Relaxed structures from a DFT study of these cases:
- a 2-atom Mo cluster on α-cristobalite SiO2(101) with 4.9 single silanols per nm²
- a single Mo adatom on α-cristobalite SiO2(101) with 4.9 single silanols per nm²
- a 3-atom Mo cluster on α-cristobalite SiO2(101) with 4.9 single silanols per nm²
- a 4-atom Mo cluster on α-cristobalite SiO2(101) with 4.9 single silanols per nm²
- a 5-atom Mo cluster on α-cristobalite SiO2(101) with 4.9 single silanols per nm²
- a 6-atom Mo cluster on α-cristobalite SiO2(101) with 4.9 single silanols per nm²

They can include metastable forms and reference structures, such as a clean host or a free molecule. Learned potentials proposed many of the starting structures, and made any amorphous part.

A slab (H16Mo2O64Si32), relaxed in PBEsol with the first 40 atoms held:
114
Lattice="12.8567 0 0 -2.0524 12.6918 0 0 0 26.8" pbc="T T F"
H 7.08 2.814 2
H 3.353 5.987 2
H -0.375 9.16 2
H 8.755 12.333 2
H 1.73 0.184 2.474
H 10.859 3.357 2.474
H 7.132 6.53 2.474
H 3.405 9.703 2.474
O 5.86 1.102 3.332
O 2.133 4.275 3.332
O 11.262 7.448 3.332
O 7.535 10.621 3.332
Si 6.589 2.542 3.355
Si 2.862 5.715 3.355
Si -0.866 8.888 3.355
Si 8.264 12.061 3.355
Si 2.254 0.294 3.843
O 9.267 0.518 3.774
Si 11.383 3.467 3.843
O 5.539 3.691 3.774
Si 7.656 6.64 3.843
O 1.812 6.864 3.774
Si 3.929 9.813 3.843
O 10.941 10.037 3.774
O 0 2.816 3.898
O 9.129 5.989 3.898
O 5.402 9.162 3.898
O 1.675 12.335 3.898
Si 5.232 0.017 4.345
O 2.383 1.84 4.29
Si 1.505 3.19 4.345
O 11.512 5.013 4.29
Si 10.634 6.363 4.345
O 7.785 8.186 4.29
Si 6.907 9.536 4.345
O 4.058 11.359 4.29
O 7.806 2.578 4.414
O 4.078 5.75 4.414
O 0.351 8.923 4.414
O 9.48 12.096 4.414
Si 9.111 1.722 4.867
O 10.417 2.677 4.88
Si 5.38 4.894 4.877
O 6.689 5.847 4.878
Si 1.645 8.062 4.866
O 2.958 9.016 4.883
Si 10.779 11.237 4.863
O -0.765 12.188 4.882
O 1.549 3.835 5.827
O 10.683 7.018 5.822
O 6.928 10.146 5.846
O 5.267 0.599 5.865
O 8.943 1.185 6.393
O 5.2 4.371 6.408
O 1.376 7.5 6.364
O 10.538 10.682 6.369
O 0.18 2.077 7.229
O 9.224 5.311 7.194
Si 4.647 0.347 7.34
Si 0.9 3.533 7.273
Si 10.014 6.732 7.26
O 5.471 8.47 7.3
Si 6.291 9.866 7.307
O 1.794 11.626 7.355
O -0.179 4.69 7.621
O 8.984 7.926 7.617
O 3.636 1.567 7.68
O 5.3 11.107 7.657
Si 9.442 1.401 7.93
Si 1.894 7.622 7.901
Si 11.06 10.834 7.901
Si 5.663 4.569 7.963
O 3.371 6.986 8.002
O -0.331 10.164 8.04
O 10.917 0.79 8.183
O 7.151 3.97 8.2
Si 12.482 1.109 8.423
O 9.533 2.96 8.363
O 2.068 3.596 8.397
Si 8.703 4.351 8.407
O 5.749 6.116 8.436
O 11.173 6.737 8.395
Si 4.853 7.477 8.448
O 2.016 9.17 8.385
O 7.465 9.864 8.427
Si 1.19 10.562 8.421
O -1.644 12.383 8.355
O 5.808 0.346 8.483
Si 3.374 2.719 8.797
Si -0.402 5.818 8.772
Si 8.793 9.021 8.807
Si 5.13 12.236 8.806
O 8.402 0.598 8.887
O 4.649 3.712 8.904
O 0.89 6.793 8.878
O 10.054 10.034 8.89
O 8.967 5.145 9.826
O -0.113 1.852 9.86
O 4.746 8.226 9.879
O 1.338 11.287 9.885
H 9.895 5.082 10.148
H 8.663 7.169 10.122
H 0.824 1.838 10.16
O 2.95 2.026 10.222
O -0.82 5.087 10.178
O 8.64 8.156 10.215
H -0.512 4.166 10.292
H 4.572 10.664 10.329
O 5.07 11.511 10.298
H 3.383 1.182 10.44
H 5.55 8.48 10.439
H 1.101 10.758 10.662
Mo 6.996 10.983 11.573
Mo 7.402 9.131 11.913

A slab (H16Mo2O64Si32), relaxed in rev-vdW-DF2 with the first 40 atoms held:
114
Lattice="12.8567 0 0 -2.0524 12.6918 0 0 0 26.8" pbc="T T F"
H 7.08 2.814 2
H 3.353 5.987 2
H -0.375 9.16 2
H 8.755 12.333 2
H 1.73 0.184 2.474
H 10.859 3.357 2.474
H 7.132 6.53 2.474
H 3.405 9.703 2.474
O 5.86 1.102 3.332
O 2.133 4.275 3.332
O 11.262 7.448 3.332
O 7.535 10.621 3.332
Si 6.589 2.542 3.355
Si 2.862 5.715 3.355
Si -0.866 8.888 3.355
Si 8.264 12.061 3.355
Si 2.254 0.294 3.843
O 9.267 0.518 3.774
Si 11.383 3.467 3.843
O 5.539 3.691 3.774
Si 7.656 6.64 3.843
O 1.812 6.864 3.774
Si 3.929 9.813 3.843
O 10.941 10.037 3.774
O 0 2.816 3.898
O 9.129 5.989 3.898
O 5.402 9.162 3.898
O 1.675 12.335 3.898
Si 5.232 0.017 4.345
O 2.383 1.84 4.29
Si 1.505 3.19 4.345
O 11.512 5.013 4.29
Si 10.634 6.363 4.345
O 7.785 8.186 4.29
Si 6.907 9.536 4.345
O 4.058 11.359 4.29
O 7.806 2.578 4.414
O 4.078 5.75 4.414
O 0.351 8.923 4.414
O 9.48 12.096 4.414
Si 9.109 1.718 4.871
O 10.418 2.676 4.89
Si 5.378 4.891 4.879
O 6.69 5.847 4.889
Si 1.644 8.058 4.87
O 2.959 9.016 4.894
Si 10.778 11.234 4.868
O -0.764 12.189 4.893
O 1.545 3.837 5.833
O 10.684 7.023 5.825
O 6.922 10.162 5.846
O 5.268 0.621 5.86
O 8.926 1.157 6.388
O 5.187 4.339 6.4
O 1.372 7.469 6.359
O 10.537 10.654 6.367
O 0.175 2.078 7.245
O 9.252 5.295 7.208
Si 4.635 0.363 7.331
Si 0.896 3.539 7.285
Si 10.021 6.731 7.269
O 5.504 8.461 7.309
Si 6.293 9.88 7.315
O 1.804 11.625 7.337
O -0.185 4.698 7.64
O 8.969 7.912 7.629
O 3.604 1.57 7.675
O 5.274 11.099 7.684
Si 9.458 1.359 7.919
Si 5.691 4.527 7.945
Si 1.93 7.598 7.884
Si 11.09 10.804 7.892
O 3.406 6.941 7.961
O -0.3 10.12 8.016
O 10.928 0.711 8.132
O 7.176 3.897 8.14
O 9.586 2.924 8.34
O 2.079 9.157 8.334
O -1.595 12.36 8.327
Si 12.486 1.065 8.409
O 2.064 3.601 8.418
Si 8.723 4.3 8.393
O 5.806 6.083 8.403
O 11.183 6.756 8.407
Si 4.887 7.432 8.428
O 7.478 9.898 8.43
Si 1.223 10.534 8.394
O 5.798 0.378 8.478
Si 3.374 2.721 8.809
Si -0.389 5.837 8.791
Si 8.796 9.03 8.804
Si 5.109 12.25 8.82
O 8.41 0.584 8.893
O 4.668 3.697 8.904
O 0.92 6.799 8.884
O 10.078 10.019 8.894
O 8.923 5.068 9.837
O -0.166 1.776 9.875
O 4.748 8.141 9.881
O 1.373 11.239 9.873
H 0.744 1.735 10.232
O 2.976 2.035 10.246
H 9.825 5.005 10.216
O -0.792 5.13 10.216
H 8.626 7.226 10.178
O 8.61 8.21 10.237
O 5.023 11.566 10.331
H -0.44 4.237 10.385
H 5.527 8.416 10.445
H 4.455 10.771 10.408
H 3.483 1.254 10.525
H 1.117 10.71 10.644
Mo 6.949 11.061 11.702
Mo 7.382 9.205 12.021

A slab (H16Mo2O64Si32), relaxed in PBEsol with the first 40 atoms held:
114
Lattice="12.8567 0 0 -2.0524 12.6918 0 0 0 26.8" pbc="T T F"
H 7.08 2.814 2
H 3.353 5.987 2
H -0.375 9.16 2
H 8.755 12.333 2
H 1.73 0.184 2.474
H 10.859 3.357 2.474
H 7.132 6.53 2.474
H 3.405 9.703 2.474
O 5.86 1.102 3.332
O 2.133 4.275 3.332
O 11.262 7.448 3.332
O 7.535 10.621 3.332
Si 6.589 2.542 3.355
Si 2.862 5.715 3.355
Si -0.866 8.888 3.355
Si 8.264 12.061 3.355
Si 2.254 0.294 3.843
O 9.267 0.518 3.774
Si 11.383 3.467 3.843
O 5.539 3.691 3.774
Si 7.656 6.64 3.843
O 1.812 6.864 3.774
Si 3.929 9.813 3.843
O 10.941 10.037 3.774
O 0 2.816 3.898
O 9.129 5.989 3.898
O 5.402 9.162 3.898
O 1.675 12.335 3.898
Si 5.232 0.017 4.345
O 2.383 1.84 4.29
Si 1.505 3.19 4.345
O 11.512 5.013 4.29
Si 10.634 6.363 4.345
O 7.785 8.186 4.29
Si 6.907 9.536 4.345
O 4.058 11.359 4.29
O 7.806 2.578 4.414
O 4.078 5.75 4.414
O 0.351 8.923 4.414
O 9.48 12.096 4.414
Si 9.102 1.716 4.866
O 10.414 2.668 4.882
Si 5.384 4.894 4.862
O 6.686 5.854 4.879
Si 1.653 8.06 4.869
O 2.955 9.024 4.881
Si 10.783 11.243 4.875
O -0.762 12.191 4.88
O 5.223 0.649 5.84
O 1.552 3.807 5.84
O 10.653 7.002 5.835
O 6.935 10.187 5.826
O 8.846 1.143 6.362
O 5.224 4.33 6.376
O 1.469 7.47 6.373
O 10.602 10.751 6.419
O 5.426 8.535 7.222
Si 4.592 0.43 7.31
O 0.078 2.134 7.257
Si 0.861 3.557 7.28
O 9.228 5.315 7.275
Si 10.001 6.745 7.294
Si 6.24 9.941 7.262
O 1.758 11.694 7.346
O -0.172 4.772 7.565
O 8.974 7.955 7.633
O 5.22 11.157 7.586
O 3.57 1.643 7.658
Si 9.364 1.318 7.896
Si 5.705 4.582 7.913
Si 1.925 7.652 7.928
O 10.841 0.672 8.033
Si 11.029 10.924 7.984
O 7.157 3.944 8.22
O 3.415 7.082 8.203
O -0.345 10.317 8.246
O 9.513 2.879 8.3
O 5.833 6.153 8.277
O 2.014 9.228 8.303
O 5.774 0.488 8.414
Si 12.325 1.183 8.441
O 2.015 3.615 8.428
Si 8.723 4.288 8.444
O 11.173 6.781 8.418
Si 4.961 7.512 8.408
O 7.394 9.954 8.402
Si 1.225 10.622 8.448
O -1.703 12.482 8.483
Si 3.377 2.807 8.774
Si -0.397 5.847 8.767
Si 8.709 9.079 8.779
Si 5.001 12.249 8.772
O 8.354 0.521 8.893
O 4.617 3.839 8.863
O 0.893 6.836 8.881
O 9.978 10.086 8.89
O 12.414 2.029 9.828
O 9.006 4.962 9.903
O 5.222 8.227 9.857
O 1.49 11.226 9.967
O -0.778 5.044 10.138
O 3.225 2.018 10.213
H -0.543 4.086 10.162
H 9.947 4.935 10.188
H 6.157 8.194 10.16
O 8.293 8.366 10.192
H 2.435 11.325 10.237
O 4.561 11.484 10.154
H 4.925 10.589 10.299
H 8.722 7.521 10.415
H -0.02 1.522 10.641
Mo 1.906 0.09 10.726
H 3.029 2.51 11.038
Mo 1.052 0.122 12.453

A slab (H16Mo2O64Si32), relaxed in rev-vdW-DF2 with the first 40 atoms held:
114
Lattice="12.8567 0 0 -2.0524 12.6918 0 0 0 26.8" pbc="T T F"
H 7.08 2.814 2
H 3.353 5.987 2
H -0.375 9.16 2
H 8.755 12.333 2
H 1.73 0.184 2.474
H 10.859 3.357 2.474
H 7.132 6.53 2.474
H 3.405 9.703 2.474
O 5.86 1.102 3.332
O 2.133 4.275 3.332
O 11.262 7.448 3.332
O 7.535 10.621 3.332
Si 6.589 2.542 3.355
Si 2.862 5.715 3.355
Si -0.866 8.888 3.355
Si 8.264 12.061 3.355
Si 2.254 0.294 3.843
O 9.267 0.518 3.774
Si 11.383 3.467 3.843
O 5.539 3.691 3.774
Si 7.656 6.64 3.843
O 1.812 6.864 3.774
Si 3.929 9.813 3.843
O 10.941 10.037 3.774
O 0 2.816 3.898
O 9.129 5.989 3.898
O 5.402 9.162 3.898
O 1.675 12.335 3.898
Si 5.232 0.017 4.345
O 2.383 1.84 4.29
Si 1.505 3.19 4.345
O 11.512 5.013 4.29
Si 10.634 6.363 4.345
O 7.785 8.186 4.29
Si 6.907 9.536 4.345
O 4.058 11.359 4.29
O 7.806 2.578 4.414
O 4.078 5.75 4.414
O 0.351 8.923 4.414
O 9.48 12.096 4.414
Si 9.101 1.713 4.87
O 10.415 2.669 4.892
Si 5.382 4.89 4.867
O 6.688 5.852 4.89
Si 1.651 8.057 4.872
O 2.957 9.023 4.892
Si 10.782 11.239 4.878
O -0.762 12.193 4.89
O 5.226 0.663 5.839
O 1.551 3.825 5.838
O 10.654 7.008 5.838
O 6.935 10.19 5.831
O 8.84 1.119 6.359
O 5.201 4.299 6.37
O 1.453 7.446 6.368
O 10.596 10.71 6.409
O 0.102 2.125 7.25
O 5.458 8.513 7.24
Si 4.602 0.424 7.314
Si 0.87 3.562 7.284
O 9.248 5.305 7.284
Si 10.006 6.747 7.302
Si 6.252 9.935 7.276
O 1.789 11.672 7.335
O -0.178 4.763 7.595
O 5.218 11.141 7.615
O 3.555 1.614 7.685
O 8.966 7.947 7.652
Si 9.4 1.289 7.882
Si 5.727 4.533 7.897
Si 1.958 7.62 7.911
O 10.875 0.619 7.985
Si 11.069 10.883 7.963
O 7.181 3.864 8.147
O 3.444 7.006 8.136
O -0.305 10.251 8.191
O 9.576 2.855 8.273
O 5.886 6.107 8.256
O 2.091 9.2 8.277
O 5.789 0.49 8.42
Si 12.36 1.133 8.407
O 2.03 3.62 8.431
Si 8.737 4.241 8.421
O 11.181 6.79 8.43
Si 4.984 7.452 8.392
O 7.41 9.958 8.419
Si 1.262 10.577 8.422
O -1.645 12.448 8.438
Si 3.382 2.795 8.792
Si -0.384 5.86 8.788
Si 8.728 9.084 8.8
Si 5.019 12.255 8.79
O 8.388 0.512 8.898
O 4.646 3.805 8.873
O 0.92 6.837 8.888
O 10.018 10.07 8.896
O 12.423 1.961 9.811
O 8.945 4.887 9.909
O 5.184 8.131 9.87
O 1.49 11.173 9.952
O 3.211 2.03 10.249
H -0.484 4.146 10.249
O -0.746 5.089 10.185
H 6.092 8.08 10.23
O 8.327 8.398 10.233
O 4.591 11.526 10.197
H 9.859 4.854 10.256
H 2.422 11.243 10.261
H 5.027 10.685 10.425
H 8.849 7.643 10.549
H -0.087 1.459 10.635
Mo 1.921 0.043 10.86
H 3.121 2.558 11.065
Mo 1.013 0.013 12.567

A slab (H16Mo3O64Si32), relaxed in r2SCAN+rVV10 with the first 40 atoms held:
115
Lattice="12.8567 0 0 -2.0524 12.6918 0 0 0 26.8" pbc="T T F"
H 7.08 2.814 2
H 3.353 5.987 2
H -0.375 9.16 2
H 8.755 12.333 2
H 1.73 0.184 2.474
H 10.859 3.357 2.474
H 7.132 6.53 2.474
H 3.405 9.703 2.474
O 5.86 1.102 3.332
O 2.133 4.275 3.332
O 11.262 7.448 3.332
O 7.535 10.621 3.332
Si 6.589 2.542 3.355
Si 2.862 5.715 3.355
Si -0.866 8.888 3.355
Si 8.264 12.061 3.355
Si 2.254 0.294 3.843
O 9.267 0.518 3.774
Si 11.383 3.467 3.843
O 5.539 3.691 3.774
Si 7.656 6.64 3.843
O 1.812 6.864 3.774
Si 3.929 9.813 3.843
O 10.941 10.037 3.774
O 0 2.816 3.898
O 9.129 5.989 3.898
O 5.402 9.162 3.898
O 1.675 12.335 3.898
Si 5.232 0.017 4.345
O 2.383 1.84 4.29
Si 1.505 3.19 4.345
O 11.512 5.013 4.29
Si 10.634 6.363 4.345
O 7.785 8.186 4.29
Si 6.907 9.536 4.345
O 4.058 11.359 4.29
O 7.806 2.578 4.414
O 4.078 5.75 4.414
O 0.351 8.923 4.414
O 9.48 12.096 4.414
Si 9.101 1.72 4.846
Si 5.374 4.892 4.843
Si 1.652 8.065 4.847
O 10.41 2.667 4.868
O 6.68 5.842 4.866
O 2.953 9.024 4.861
Si 10.78 11.237 4.855
O -0.775 12.196 4.863
O 5.252 0.677 5.822
O 1.479 3.834 5.819
O 10.709 6.961 5.849
O 6.955 10.18 5.821
O 8.858 1.138 6.332
O 5.141 4.302 6.329
O 1.489 7.476 6.338
O 10.612 10.661 6.355
O 5.638 8.422 7.235
O 1.88 11.614 7.224
Si 4.68 0.35 7.288
Si 0.943 3.596 7.318
O 9.382 5.233 7.278
Si 10.135 6.67 7.333
Si 6.364 9.865 7.283
O 0.259 2.127 7.404
O 9.072 7.848 7.674
O 5.307 11.015 7.684
Si 9.458 1.263 7.825
O 3.628 1.488 7.761
Si 5.772 4.455 7.808
O -0.071 4.743 7.768
Si 2.045 7.651 7.843
O 10.944 0.638 7.853
O 7.234 3.792 7.851
Si -1.705 10.81 7.877
O 3.532 7.029 8.023
O -0.217 10.21 8.042
O 5.914 6 8.238
O 2.183 9.215 8.246
O 9.593 2.809 8.29
O 2.25 3.662 8.275
Si 8.724 4.186 8.323
Si 5.073 7.375 8.337
Si 1.322 10.574 8.341
O -1.6 12.364 8.314
O 5.884 0.385 8.363
Si 12.426 1.021 8.366
O 7.556 9.896 8.373
O 11.257 6.699 8.497
Si 3.482 2.756 8.738
O 8.486 0.442 8.825
O 4.812 3.649 8.838
O 1.057 6.867 8.846
Si 8.855 9.016 8.769
O 10.144 9.991 8.838
Si 5.119 12.195 8.774
Si -0.425 5.698 9.09
H 11.277 3.586 9.428
O 8.682 4.809 9.821
O 5.225 8.009 9.83
O 1.482 11.262 9.812
O 12.254 1.586 9.877
O 11.394 4.425 9.902
H 9.575 4.793 10.207
H 6.116 7.975 10.202
O 8.471 8.381 10.22
H 2.378 11.264 10.174
O 4.731 11.575 10.228
O 3.118 2.223 10.274
H 3.022 1.267 10.385
H 0.154 1.914 10.4
H 8.945 7.59 10.488
H 5.217 10.802 10.528
Mo 1.385 5.905 10.767
Mo 0.038 4.36 11.574
Mo 2.107 3.793 11.707

A slab (H16Mo3O64Si32, net moment 2 μB), relaxed in r2SCAN+rVV10 with the first 40 atoms held:
115
Lattice="12.8567 0 0 -2.0524 12.6918 0 0 0 26.8" pbc="T T F"
H 7.08 2.814 2
H 3.353 5.987 2
H -0.375 9.16 2
H 8.755 12.333 2
H 1.73 0.184 2.474
H 10.859 3.357 2.474
H 7.132 6.53 2.474
H 3.405 9.703 2.474
O 5.86 1.102 3.332
O 2.133 4.275 3.332
O 11.262 7.448 3.332
O 7.535 10.621 3.332
Si 6.589 2.542 3.355
Si 2.862 5.715 3.355
Si -0.866 8.888 3.355
Si 8.264 12.061 3.355
Si 2.254 0.294 3.843
O 9.267 0.518 3.774
Si 11.383 3.467 3.843
O 5.539 3.691 3.774
Si 7.656 6.64 3.843
O 1.812 6.864 3.774
Si 3.929 9.813 3.843
O 10.941 10.037 3.774
O 0 2.816 3.898
O 9.129 5.989 3.898
O 5.402 9.162 3.898
O 1.675 12.335 3.898
Si 5.232 0.017 4.345
O 2.383 1.84 4.29
Si 1.505 3.19 4.345
O 11.512 5.013 4.29
Si 10.634 6.363 4.345
O 7.785 8.186 4.29
Si 6.907 9.536 4.345
O 4.058 11.359 4.29
O 7.806 2.578 4.414
O 4.078 5.75 4.414
O 0.351 8.923 4.414
O 9.48 12.096 4.414
Si 10.774 11.237 4.845
Si 9.11 1.721 4.851
O 10.408 2.678 4.862
Si 5.377 4.892 4.857
O 6.679 5.848 4.861
Si 1.65 8.064 4.853
O 2.95 9.024 4.863
O -0.772 12.184 4.867
O 5.221 0.622 5.846
O 1.528 3.848 5.812
O 10.665 7.013 5.819
O 6.943 10.176 5.824
O 10.52 10.654 6.328
O 8.952 1.147 6.353
O 5.199 4.324 6.36
O 1.466 7.493 6.353
O 9.211 5.348 7.222
O 5.465 8.531 7.232
Si 4.602 0.442 7.324
O 0.162 2.147 7.253
Si 0.891 3.593 7.268
Si 9.998 6.76 7.26
Si 6.278 9.928 7.265
O 1.752 11.723 7.395
O -0.164 4.772 7.605
O 8.98 7.966 7.598
O 5.282 11.156 7.601
O 3.622 1.664 7.677
Si 11.042 10.836 7.844
Si 9.469 1.376 7.874
Si 5.69 4.543 7.892
Si 1.943 7.682 7.889
O -0.354 10.154 7.975
O 10.938 0.769 8.123
O 7.163 3.925 8.119
O 3.423 7.093 8.121
O 9.557 2.942 8.242
O 5.816 6.116 8.246
O -1.625 12.389 8.229
O 2.035 9.251 8.287
O 5.813 0.447 8.405
Si 12.495 1.102 8.384
O 2.067 3.672 8.365
Si 8.707 4.307 8.366
O 11.159 6.773 8.387
Si 4.966 7.48 8.37
O 7.428 9.938 8.401
Si 1.145 10.588 8.363
Si -0.384 5.9 8.748
Si 5.101 12.302 8.722
O 8.423 0.587 8.826
Si 3.363 2.806 8.815
O 0.896 6.887 8.829
Si 8.748 9.072 8.758
O 10.017 10.075 8.836
O 4.652 3.787 8.867
O 8.931 4.992 9.826
O 5.181 8.172 9.828
O -0.117 1.741 9.854
O 1.19 11.232 9.877
H 0.795 1.732 10.185
O 2.927 2.171 10.229
H 9.823 4.912 10.191
O -0.746 5.208 10.175
H 6.052 8.057 10.229
O 8.411 8.352 10.175
O 4.818 11.583 10.178
H 8.809 7.492 10.35
H 5.191 10.708 10.348
H -0.257 4.423 10.44
H 0.75 10.761 10.606
H 3.552 1.615 10.785
Mo 2.864 11.938 11.385
Mo 4.568 0.687 12.96
Mo 2.563 11.059 13.345

A slab (H16Mo3O64Si32, net moment 2 μB), relaxed in r2SCAN+rVV10 with the first 40 atoms held:
115
Lattice="12.8567 0 0 -2.0524 12.6918 0 0 0 26.8" pbc="T T F"
H 7.08 2.814 2
H 3.353 5.987 2
H -0.375 9.16 2
H 8.755 12.333 2
H 1.73 0.184 2.474
H 10.859 3.357 2.474
H 7.132 6.53 2.474
H 3.405 9.703 2.474
O 5.86 1.102 3.332
O 2.133 4.275 3.332
O 11.262 7.448 3.332
O 7.535 10.621 3.332
Si 6.589 2.542 3.355
Si 2.862 5.715 3.355
Si -0.866 8.888 3.355
Si 8.264 12.061 3.355
Si 2.254 0.294 3.843
O 9.267 0.518 3.774
Si 11.383 3.467 3.843
O 5.539 3.691 3.774
Si 7.656 6.64 3.843
O 1.812 6.864 3.774
Si 3.929 9.813 3.843
O 10.941 10.037 3.774
O 0 2.816 3.898
O 9.129 5.989 3.898
O 5.402 9.162 3.898
O 1.675 12.335 3.898
Si 5.232 0.017 4.345
O 2.383 1.84 4.29
Si 1.505 3.19 4.345
O 11.512 5.013 4.29
Si 10.634 6.363 4.345
O 7.785 8.186 4.29
Si 6.907 9.536 4.345
O 4.058 11.359 4.29
O 7.806 2.578 4.414
O 4.078 5.75 4.414
O 0.351 8.923 4.414
O 9.48 12.096 4.414
Si 9.099 1.72 4.845
Si 5.383 4.894 4.849
O 10.411 2.664 4.869
O 6.681 5.852 4.864
Si 1.65 8.063 4.857
O 2.951 9.021 4.863
Si 10.78 11.237 4.855
O -0.776 12.197 4.865
O 5.246 0.649 5.832
O 1.513 3.803 5.84
O 10.659 7.016 5.816
O 6.945 10.191 5.817
O 8.823 1.153 6.331
O 1.471 7.47 6.35
O 5.238 4.314 6.351
O 10.594 10.674 6.359
O 5.506 8.501 7.203
Si 4.618 0.401 7.295
O 0.107 2.153 7.33
Si 0.886 3.577 7.307
O 9.339 5.28 7.259
Si 10.046 6.74 7.279
Si 6.285 9.917 7.258
O 1.776 11.683 7.288
O 8.979 7.901 7.638
O 5.258 11.11 7.612
O 3.623 1.621 7.664
O -0.12 4.777 7.67
Si 9.379 1.294 7.837
O 10.847 0.622 7.903
Si 5.773 4.543 7.864
Si 1.98 7.671 7.879
Si 11.088 10.837 7.895
O 7.239 3.92 8.11
O 3.462 7.061 8.085
O -0.291 10.237 8.101
O 5.872 6.107 8.235
O 2.097 9.241 8.235
Si 12.34 1.041 8.322
O 9.585 2.837 8.282
Si 4.999 7.462 8.347
O -1.672 12.403 8.315
O 5.797 0.427 8.402
O 2.084 3.59 8.399
Si 8.793 4.251 8.394
O 11.229 6.816 8.37
O 7.45 9.924 8.378
Si 1.251 10.607 8.393
Si 3.443 2.803 8.748
O 8.382 0.515 8.841
O 4.725 3.767 8.825
Si -0.343 5.926 8.808
Si 8.759 9.053 8.759
O 10.045 10.032 8.83
Si 5.042 12.225 8.767
O 0.961 6.886 8.855
O 5.206 8.155 9.806
O 12.355 1.634 9.863
O 9.018 4.902 9.862
O 1.417 11.226 9.88
H 11.641 2.224 10.142
O 3.158 2.192 10.248
H 9.931 4.937 10.189
O -0.775 5.271 10.219
H 6.094 8.081 10.182
O 8.382 8.388 10.194
O 4.692 11.52 10.187
H 2.304 11.242 10.257
H 5.062 10.649 10.364
H 8.876 7.618 10.489
H -0.164 4.647 10.725
H 3.868 1.815 10.778
Mo 1.137 2.218 11.394
Mo 0.657 3.559 12.947
Mo 1.132 1.4 13.531

A slab (H16Mo3O64Si32), relaxed in r2SCAN+rVV10 with the first 40 atoms held:
115
Lattice="12.8567 0 0 -2.0524 12.6918 0 0 0 26.8" pbc="T T F"
H 7.08 2.814 2
H 3.353 5.987 2
H -0.375 9.16 2
H 8.755 12.333 2
H 1.73 0.184 2.474
H 10.859 3.357 2.474
H 7.132 6.53 2.474
H 3.405 9.703 2.474
O 5.86 1.102 3.332
O 2.133 4.275 3.332
O 11.262 7.448 3.332
O 7.535 10.621 3.332
Si 6.589 2.542 3.355
Si 2.862 5.715 3.355
Si -0.866 8.888 3.355
Si 8.264 12.061 3.355
Si 2.254 0.294 3.843
O 9.267 0.518 3.774
Si 11.383 3.467 3.843
O 5.539 3.691 3.774
Si 7.656 6.64 3.843
O 1.812 6.864 3.774
Si 3.929 9.813 3.843
O 10.941 10.037 3.774
O 0 2.816 3.898
O 9.129 5.989 3.898
O 5.402 9.162 3.898
O 1.675 12.335 3.898
Si 5.232 0.017 4.345
O 2.383 1.84 4.29
Si 1.505 3.19 4.345
O 11.512 5.013 4.29
Si 10.634 6.363 4.345
O 7.785 8.186 4.29
Si 6.907 9.536 4.345
O 4.058 11.359 4.29
O 7.806 2.578 4.414
O 4.078 5.75 4.414
O 0.351 8.923 4.414
O 9.48 12.096 4.414
Si 9.101 1.719 4.848
Si 5.374 4.893 4.844
Si 1.653 8.065 4.849
O 10.411 2.666 4.869
O 6.681 5.842 4.867
O 2.952 9.025 4.861
Si 10.78 11.237 4.856
O -0.776 12.196 4.864
O 5.248 0.678 5.822
O 1.475 3.828 5.821
O 10.71 6.961 5.849
O 6.962 10.19 5.816
O 8.855 1.142 6.336
O 5.138 4.311 6.334
O 1.499 7.476 6.34
O 10.608 10.657 6.355
O 5.622 8.434 7.211
O 1.842 11.64 7.226
Si 4.663 0.366 7.288
Si 0.927 3.607 7.318
O 9.37 5.238 7.275
Si 10.128 6.674 7.331
Si 6.354 9.875 7.269
O 0.236 2.142 7.427
O -0.083 4.766 7.748
O 9.062 7.855 7.659
O 5.295 11.028 7.657
Si 9.44 1.268 7.837
O 3.625 1.519 7.756
Si 5.76 4.476 7.816
Si 2.039 7.668 7.85
O 10.926 0.646 7.878
O 7.219 3.806 7.871
Si -1.721 10.812 7.881
O 3.527 7.052 8.06
O -0.235 10.21 8.059
O 5.909 6.023 8.241
O 2.175 9.238 8.233
O 9.572 2.816 8.302
O 2.232 3.684 8.279
Si 8.713 4.199 8.329
Si 5.073 7.402 8.336
Si 1.303 10.59 8.343
O -1.612 12.368 8.309
O 5.863 0.385 8.369
Si 12.413 1.023 8.382
O 7.537 9.9 8.368
O 11.24 6.707 8.505
Si 3.468 2.782 8.739
O 8.459 0.449 8.83
O 4.792 3.683 8.848
O 1.045 6.89 8.849
Si 8.836 9.016 8.76
O 10.121 9.996 8.841
Si 5.1 12.189 8.766
Si -0.439 5.7 9.087
H 11.242 3.593 9.39
O 8.683 4.839 9.821
O 5.263 8.067 9.814
O 1.47 11.274 9.816
O 12.257 1.568 9.903
O 11.382 4.417 9.884
H 9.579 4.811 10.204
H 6.166 8.042 10.162
O 8.44 8.359 10.199
H 2.37 11.287 10.167
O 4.72 11.527 10.204
O 3.102 2.237 10.272
H 2.999 1.281 10.376
H 0.165 1.87 10.43
H 8.86 7.523 10.424
H 5.112 10.673 10.411
Mo 1.395 5.87 10.731
Mo 0.053 4.311 11.539
Mo 2.113 3.759 11.74
